Relaxed structures: Au(111) on HfO2(101) (tetragonal zirconia structure)

The metal film is strained to fit the substrate, and the learned potential PET-MAD placed it. DFT then relaxed the substrate's upper half and the film's two nearest planes, with the rest of the film rigid.

The substrate's slab alone (30 Hf and 60 O atoms), relaxed in r2SCAN+rVV10:
90
Lattice="-6.2853 3.5686 0 -6.2853 -14.2744 0 0 0 28.5923" pbc="T T F"
O -7.322 -12.677 5.5
O -7.322 -9.108 5.5
O -7.322 -5.539 5.5
O -7.322 -1.971 5.5
O -1.037 -1.971 5.5
O -10.786 -10.75 5.749
O -10.786 -7.182 5.749
O -4.501 -7.182 5.749
O -4.501 -3.613 5.749
O -4.501 -0.045 5.749
Hf -8.534 -10.643 6.448
Hf -11.754 -8.986 6.359
Hf -5.469 -8.986 6.359
Hf -8.534 -7.074 6.448
Hf -5.469 -5.418 6.359
Hf -8.534 -3.506 6.448
Hf -2.248 -3.506 6.448
Hf -5.469 -1.849 6.359
Hf -2.248 0.063 6.448
Hf -5.469 1.719 6.359
O -9.366 -12.484 7.045
O -9.366 -8.916 7.045
O -9.366 -5.347 7.045
O -3.081 -5.347 7.045
O -3.081 -1.779 7.045
O -6.664 -10.83 7.266
O -6.664 -7.262 7.266
O -6.664 -3.693 7.266
O -6.664 -0.125 7.266
O -0.379 -0.125 7.266
O -11.522 -9.038 8.417
O -5.237 -9.038 8.417
O -5.237 -5.47 8.417
O -5.237 -1.901 8.417
O -5.237 1.667 8.417
O -8.788 -10.706 8.719
O -8.788 -7.137 8.719
O -8.788 -3.569 8.719
O -2.503 -3.569 8.719
O -2.503 0 8.719
Hf -6.492 -10.706 9.303
Hf -9.635 -8.921 9.303
Hf -6.492 -7.137 9.303
Hf -9.635 -5.353 9.303
Hf -3.35 -5.353 9.303
Hf -6.492 -3.569 9.303
Hf -3.35 -1.784 9.303
Hf -6.492 0 9.303
Hf -0.207 0 9.303
Hf -3.35 1.784 9.303
O -7.375 -12.496 9.913
O -7.379 -8.93 9.904
O -7.381 -5.363 9.904
O -7.375 -1.79 9.915
O -1.094 -1.794 9.901
O -10.897 -10.813 10.184
O -10.89 -7.24 10.18
O -4.614 -7.243 10.182
O -4.609 -3.676 10.179
O -4.608 -0.106 10.179
O -9.488 -9.03 11.343
O -3.2 -5.461 11.336
O -9.492 -5.438 11.346
O -3.204 -1.89 11.339
O -3.201 1.681 11.342
O -6.742 -10.709 11.55
O -6.745 -3.579 11.541
O -6.756 -7.147 11.558
O -6.742 -0.005 11.557
O -0.472 -0.012 11.556
Hf -7.603 -12.457 12.142
Hf -7.607 -8.898 12.148
Hf -7.605 -5.32 12.147
Hf -7.603 -1.759 12.139
Hf -10.675 -10.757 12.243
Hf -10.674 -7.187 12.243
Hf -4.383 -7.194 12.243
Hf -4.391 -3.619 12.239
Hf -1.329 -1.76 12.154
Hf -4.395 -0.051 12.242
O -11.636 -8.963 12.857
O -5.351 -8.961 12.87
O -5.345 -5.396 12.86
O -5.354 -1.83 12.859
O -5.347 1.747 12.868
O -8.791 -10.835 13.078
O -8.815 -7.264 13.082
O -8.781 -3.692 13.086
O -2.511 -3.696 13.07
O -2.525 -0.149 13.089

The strained film alone (64 Au atoms), relaxed in r2SCAN+rVV10:
64
Lattice="-6.2853 3.5686 0 -6.2853 -14.2744 0 0 0 28.5923" pbc="T T F"
Au -7.068 -12.483 15.471
Au -9.821 -12.036 15.469
Au -5.106 -10.252 15.461
Au -7.855 -9.806 15.461
Au -10.601 -9.36 15.466
Au -5.894 -7.576 15.463
Au -8.642 -7.129 15.467
Au -3.927 -5.345 15.472
Au -6.677 -4.899 15.462
Au -9.429 -4.455 15.464
Au -1.963 -3.114 15.461
Au -4.71 -2.668 15.46
Au -7.461 -2.224 15.471
Au -2.75 -0.439 15.468
Au -5.5 0.007 15.462
Au -6.285 2.683 15.46
Au -5.57 -11.839 17.919
Au -8.319 -11.391 17.921
Au -11.068 -10.946 17.921
Au -6.355 -9.162 17.921
Au -9.105 -8.715 17.924
Au -4.391 -6.931 17.921
Au -7.141 -6.484 17.922
Au -9.891 -6.039 17.924
Au -2.426 -4.7 17.921
Au -5.176 -4.255 17.921
Au -7.925 -3.807 17.921
Au -3.212 -2.024 17.924
Au -5.963 -1.579 17.92
Au -1.248 0.207 17.922
Au -3.998 0.653 17.921
Au -6.748 1.098 17.921
Au -6.016 -13.444 20.327
Au -6.802 -10.768 20.327
Au -9.552 -10.322 20.327
Au -4.838 -8.537 20.327
Au -7.588 -8.091 20.327
Au -10.337 -7.645 20.327
Au -2.874 -6.307 20.327
Au -5.624 -5.861 20.327
Au -8.373 -5.415 20.327
Au -3.659 -3.63 20.327
Au -6.409 -3.184 20.327
Au -1.695 -1.4 20.327
Au -4.445 -0.954 20.327
Au -7.195 -0.508 20.327
Au -2.481 1.276 20.327
Au -5.231 1.722 20.327
Au -7.195 -12.403 22.694
Au -9.945 -11.957 22.694
Au -5.231 -10.173 22.694
Au -7.981 -9.727 22.694
Au -10.73 -9.281 22.694
Au -6.016 -7.496 22.694
Au -8.766 -7.05 22.694
Au -4.052 -5.266 22.694
Au -6.802 -4.82 22.694
Au -9.552 -4.374 22.694
Au -2.088 -3.036 22.694
Au -4.838 -2.59 22.694
Au -7.588 -2.144 22.694
Au -2.874 -0.359 22.694
Au -5.624 0.087 22.694
Au -6.409 2.763 22.694

The substrate's slab alone (30 Hf and 60 O atoms), relaxed in r2SCAN+rVV10:
90
Lattice="-6.2853 3.5686 0 -6.2853 -14.2744 0 0 0 28.5923" pbc="T T F"
O -7.322 -12.677 5.5
O -7.322 -9.108 5.5
O -7.322 -5.539 5.5
O -7.322 -1.971 5.5
O -1.037 -1.971 5.5
O -10.786 -10.75 5.749
O -10.786 -7.182 5.749
O -4.501 -7.182 5.749
O -4.501 -3.613 5.749
O -4.501 -0.045 5.749
Hf -8.534 -10.643 6.448
Hf -11.754 -8.986 6.359
Hf -5.469 -8.986 6.359
Hf -8.534 -7.074 6.448
Hf -5.469 -5.418 6.359
Hf -8.534 -3.506 6.448
Hf -2.248 -3.506 6.448
Hf -5.469 -1.849 6.359
Hf -2.248 0.063 6.448
Hf -5.469 1.719 6.359
O -9.366 -12.484 7.045
O -9.366 -8.916 7.045
O -9.366 -5.347 7.045
O -3.081 -5.347 7.045
O -3.081 -1.779 7.045
O -6.664 -10.83 7.266
O -6.664 -7.262 7.266
O -6.664 -3.693 7.266
O -6.664 -0.125 7.266
O -0.379 -0.125 7.266
O -11.522 -9.038 8.417
O -5.237 -9.038 8.417
O -5.237 -5.47 8.417
O -5.237 -1.901 8.417
O -5.237 1.667 8.417
O -8.788 -10.706 8.719
O -8.788 -7.137 8.719
O -8.788 -3.569 8.719
O -2.503 -3.569 8.719
O -2.503 0 8.719
Hf -6.492 -10.706 9.303
Hf -9.635 -8.921 9.303
Hf -6.492 -7.137 9.303
Hf -9.635 -5.353 9.303
Hf -3.35 -5.353 9.303
Hf -6.492 -3.569 9.303
Hf -3.35 -1.784 9.303
Hf -6.492 0 9.303
Hf -0.207 0 9.303
Hf -3.35 1.784 9.303
O -7.376 -12.494 9.901
O -7.376 -8.926 9.901
O -7.376 -5.357 9.901
O -7.376 -1.789 9.901
O -1.091 -1.789 9.901
O -10.897 -10.822 10.186
O -10.897 -7.254 10.186
O -4.611 -7.254 10.186
O -4.611 -3.685 10.186
O -4.611 -0.117 10.186
O -9.482 -9.043 11.343
O -9.482 -5.475 11.343
O -3.196 -5.475 11.343
O -3.196 -1.906 11.343
O -3.196 1.662 11.343
O -6.76 -10.707 11.559
O -6.76 -7.138 11.559
O -6.76 -3.57 11.559
O -6.76 -0.001 11.559
O -0.474 -0.001 11.559
Hf -7.607 -12.44 12.152
Hf -10.673 -10.768 12.246
Hf -7.607 -8.871 12.152
Hf -10.673 -7.2 12.246
Hf -4.387 -7.2 12.246
Hf -7.607 -5.303 12.152
Hf -4.387 -3.631 12.246
Hf -7.607 -1.734 12.152
Hf -1.322 -1.734 12.152
Hf -4.387 -0.062 12.246
O -11.638 -8.967 12.861
O -5.352 -8.967 12.861
O -5.352 -5.398 12.861
O -5.352 -1.83 12.861
O -5.352 1.739 12.861
O -8.81 -10.879 13.096
O -8.81 -7.31 13.096
O -8.81 -3.742 13.096
O -2.524 -3.742 13.096
O -2.524 -0.173 13.096

The strained film alone (64 Au atoms), relaxed in r2SCAN+rVV10:
64
Lattice="-6.2853 3.5686 0 -6.2853 -14.2744 0 0 0 28.5923" pbc="T T F"
Au -7.017 -12.536 15.268
Au -9.767 -12.09 15.268
Au -5.053 -10.306 15.268
Au -7.803 -9.859 15.268
Au -10.553 -9.413 15.268
Au -5.839 -7.629 15.268
Au -8.589 -7.183 15.268
Au -3.875 -5.399 15.268
Au -6.625 -4.953 15.268
Au -9.374 -4.506 15.268
Au -1.91 -3.168 15.268
Au -4.661 -2.722 15.268
Au -7.41 -2.276 15.268
Au -2.696 -0.492 15.268
Au -5.446 -0.046 15.268
Au -6.232 2.631 15.268
Au -5.488 -11.907 17.731
Au -8.238 -11.461 17.731
Au -10.988 -11.015 17.731
Au -6.274 -9.231 17.731
Au -9.024 -8.785 17.731
Au -4.31 -7 17.731
Au -7.059 -6.554 17.731
Au -9.809 -6.108 17.731
Au -2.346 -4.77 17.731
Au -5.095 -4.324 17.731
Au -7.845 -3.878 17.731
Au -3.131 -2.094 17.731
Au -5.881 -1.648 17.731
Au -1.167 0.137 17.731
Au -3.917 0.583 17.731
Au -6.667 1.029 17.731
Au -6.672 -10.864 20.128
Au -9.422 -10.418 20.128
Au -12.172 -9.972 20.128
Au -4.708 -8.634 20.128
Au -7.458 -8.188 20.128
Au -10.208 -7.742 20.128
Au -5.494 -5.957 20.128
Au -8.244 -5.511 20.128
Au -3.53 -3.727 20.128
Au -6.279 -3.281 20.128
Au -9.029 -2.835 20.128
Au -1.565 -1.496 20.128
Au -4.315 -1.05 20.128
Au -7.065 -0.604 20.128
Au -2.351 1.18 20.128
Au -5.101 1.626 20.128
Au -7.065 -12.5 22.495
Au -9.815 -12.053 22.495
Au -5.101 -10.269 22.495
Au -7.851 -9.823 22.495
Au -10.601 -9.377 22.495
Au -5.887 -7.593 22.495
Au -8.636 -7.147 22.495
Au -3.923 -5.362 22.495
Au -6.672 -4.916 22.495
Au -9.422 -4.47 22.495
Au -1.958 -3.132 22.495
Au -4.708 -2.686 22.495
Au -7.458 -2.24 22.495
Au -2.744 -0.456 22.495
Au -5.494 -0.009 22.495
Au -6.279 2.667 22.495
